Relaxed structures: I41md TaP(101) on I41md NbP(101)

1 cell of TaP(101) on 1 of NbP(101), with [010] along [010]; the film is strained by +0.5% and +0.4% in the plane and −0.2% along its normal. The learned potential PET-MAD placed the film on the substrate, for up to three pairs of terminations. DFT then relaxed up to 6 Å on each side of the interface, with the rest of the substrate held and the rest of the film rigid, and the same atoms of each slab alone.

The interface (8 Nb, 16 P and 8 Ta atoms), relaxed in r2SCAN+rVV10:
32
Lattice="3.3343 0 0 -1.6672 5.9381 0 0 0 38.4" pbc="T T F"
P 1.655 1.768 6.762
Nb 0.003 5.631 7.966
Nb 0 2.3 8.611
P 1.669 4.17 9.114
P 1.666 0.981 9.998
Nb 0.001 4.6 11.028
Nb 0.002 1.411 11.84
P 1.667 3.233 12.365
P 1.667 0.03 13.165
Nb 0 3.673 14.227
Nb 0 0.483 15.04
P 1.667 2.309 15.585
P 0 5.012 16.358
Nb -0.001 2.753 17.489
Nb 1.667 5.455 18.182
P 1.666 1.211 18.653
P 1.667 3.613 19.717
Ta -0.001 1.869 20.407
Ta -0.001 5.114 20.971
P 1.666 1.388 22.191
P 1.666 4.623 22.859
Ta -0.001 2.812 23.442
Ta 1.667 0.031 24.252
P 1.666 2.342 25.308
P 1.666 5.547 26.109
Ta 0 3.728 26.609
Ta 1.667 0.969 27.431
P 1.666 3.296 28.419
P 0 0.536 29.355
Ta 0 4.598 29.831
Ta 1.667 2.04 30.442
P 1.66 4.086 31.675

The slab of I41md NbP(101) alone (8 Nb and 8 P atoms), relaxed in r2SCAN+rVV10:
16
Lattice="3.3343 0 0 -1.6672 5.9381 0 0 0 25.6" pbc="T T F"
P 1.655 1.768 6.845
Nb 0.003 5.631 8.049
Nb 0 2.3 8.694
P 1.669 4.17 9.197
P 1.666 0.981 10.081
Nb 0.001 4.6 11.111
Nb 0.002 1.411 11.923
P 1.667 3.233 12.448
P 1.667 0.03 13.248
Nb 0.001 3.676 14.32
Nb 0 0.46 15.126
P 1.668 2.297 15.632
P 0 5.019 16.471
Nb 0.001 2.708 17.488
Nb 1.668 5.515 18.24
P 1.668 1.337 18.74

The strained slab of I41md TaP(101) alone (8 P and 8 Ta atoms), relaxed in r2SCAN+rVV10:
16
Lattice="3.3343 0 0 -1.6672 5.9381 0 0 0 25.6" pbc="T T F"
P 1.662 3.693 6.884
Ta -0.005 1.958 7.47
Ta -0.005 5.084 8.144
P 1.661 1.43 9.21
P 1.662 4.65 10.001
Ta -0.005 2.816 10.521
Ta 1.663 0.085 11.324
P 1.661 2.376 12.39
P 1.662 5.581 13.191
Ta -0.004 3.762 13.69
Ta 1.663 1.003 14.512
P 1.662 3.329 15.5
P -0.004 0.57 16.437
Ta -0.004 4.632 16.913
Ta 1.663 2.074 17.523
P 1.656 4.12 18.757

The interface (8 Nb, 16 P and 8 Ta atoms), relaxed in r2SCAN+rVV10:
32
Lattice="3.3343 0 0 -1.6672 5.9381 0 0 0 38.4" pbc="T T F"
Nb 0 5.784 6.937
Nb 0.003 2.273 7.626
P 1.668 4.182 7.893
P 1.668 1.038 8.984
Nb 0.001 4.625 9.887
Nb 0.002 1.448 10.785
P 1.667 3.295 11.261
P 1.667 0.03 12.072
Nb 0 3.67 13.137
Nb 0 0.47 13.944
P 1.667 2.297 14.477
P -0.001 5.037 15.252
Nb -0.001 2.763 16.334
Nb 1.666 5.4 17.122
P 1.667 1.331 17.551
P -0.001 4.078 18.65
P 1.666 1.335 19.691
Ta 1.665 5.42 20.159
Ta -0.002 2.764 20.919
P -0.002 5.027 22
P 1.665 2.28 22.762
Ta -0.002 0.458 23.306
Ta -0.001 3.646 24.095
P 1.665 0.006 25.158
P 1.665 3.211 25.959
Ta -0.001 1.392 26.458
Ta -0.001 4.572 27.28
P 1.665 0.96 28.268
P 1.666 4.138 29.205
Ta 0 2.263 29.681
Ta -0.001 5.642 30.291
P 1.659 1.75 31.525

The slab of I41md NbP(101) alone (8 Nb and 8 P atoms), relaxed in r2SCAN+rVV10:
16
Lattice="3.3343 0 0 -1.6672 5.9381 0 0 0 25.6" pbc="T T F"
Nb 0 5.784 7.045
Nb 0.003 2.273 7.734
P 1.668 4.182 8
P 1.668 1.038 9.091
Nb 0.001 4.625 9.994
Nb 0.002 1.448 10.892
P 1.667 3.295 11.368
P 1.667 0.03 12.179
Nb 0 3.67 13.244
Nb 0.001 0.463 14.053
P 1.668 2.301 14.562
P 0.001 5.021 15.396
Nb 0 2.707 16.5
Nb 1.667 5.44 17.295
P 1.667 1.346 17.747
P -0.001 4.019 18.528

The interface (8 Nb, 16 P and 8 Ta atoms), relaxed in r2SCAN+rVV10:
32
Lattice="3.3343 0 0 -1.6672 5.9381 0 0 0 38.4" pbc="T T F"
P 1.655 1.768 6.933
Nb 0.003 5.631 8.137
Nb 0 2.3 8.782
P 1.669 4.17 9.285
P 1.666 0.981 10.169
Nb 0.001 4.6 11.199
Nb 0.002 1.411 12.011
P 1.667 3.233 12.536
P 1.667 0.03 13.336
Nb 0 3.666 14.408
Nb 0 0.477 15.2
P 1.667 2.302 15.749
P 0 5.047 16.518
Nb 0 2.771 17.599
Nb 1.667 5.412 18.383
P 1.667 1.339 18.819
P 0 4.087 19.919
P 1.667 1.348 20.958
Ta 1.667 5.43 21.42
Ta -0.001 2.777 22.185
P -0.001 5.039 23.266
P 1.666 2.296 24.032
Ta -0.001 0.476 24.561
Ta -0.001 3.669 25.365
P 1.667 0.04 26.421
P 1.667 3.3 27.229
Ta 0.001 1.459 27.678
Ta 0.001 4.63 28.583
P 1.668 1.04 29.461
P 1.667 4.197 30.581
Ta 0 2.242 30.851
Ta -0.003 5.868 31.525

The strained slab of I41md TaP(101) alone (8 P and 8 Ta atoms), relaxed in r2SCAN+rVV10:
16
Lattice="3.3343 0 0 -1.6672 5.9381 0 0 0 25.6" pbc="T T F"
P -0.002 4.055 7.103
P 1.666 1.357 7.819
Ta 1.665 5.471 8.358
Ta -0.002 2.711 9.105
P -0.001 5.012 10.225
P 1.666 2.289 11.032
Ta -0.001 0.463 11.554
Ta -0.002 3.657 12.359
P 1.665 0.029 13.414
P 1.666 3.289 14.223
Ta 0 1.448 14.672
Ta 0 4.619 15.577
P 1.666 1.028 16.454
P 1.666 4.186 17.575
Ta -0.002 2.231 17.844
Ta -0.004 5.857 18.519
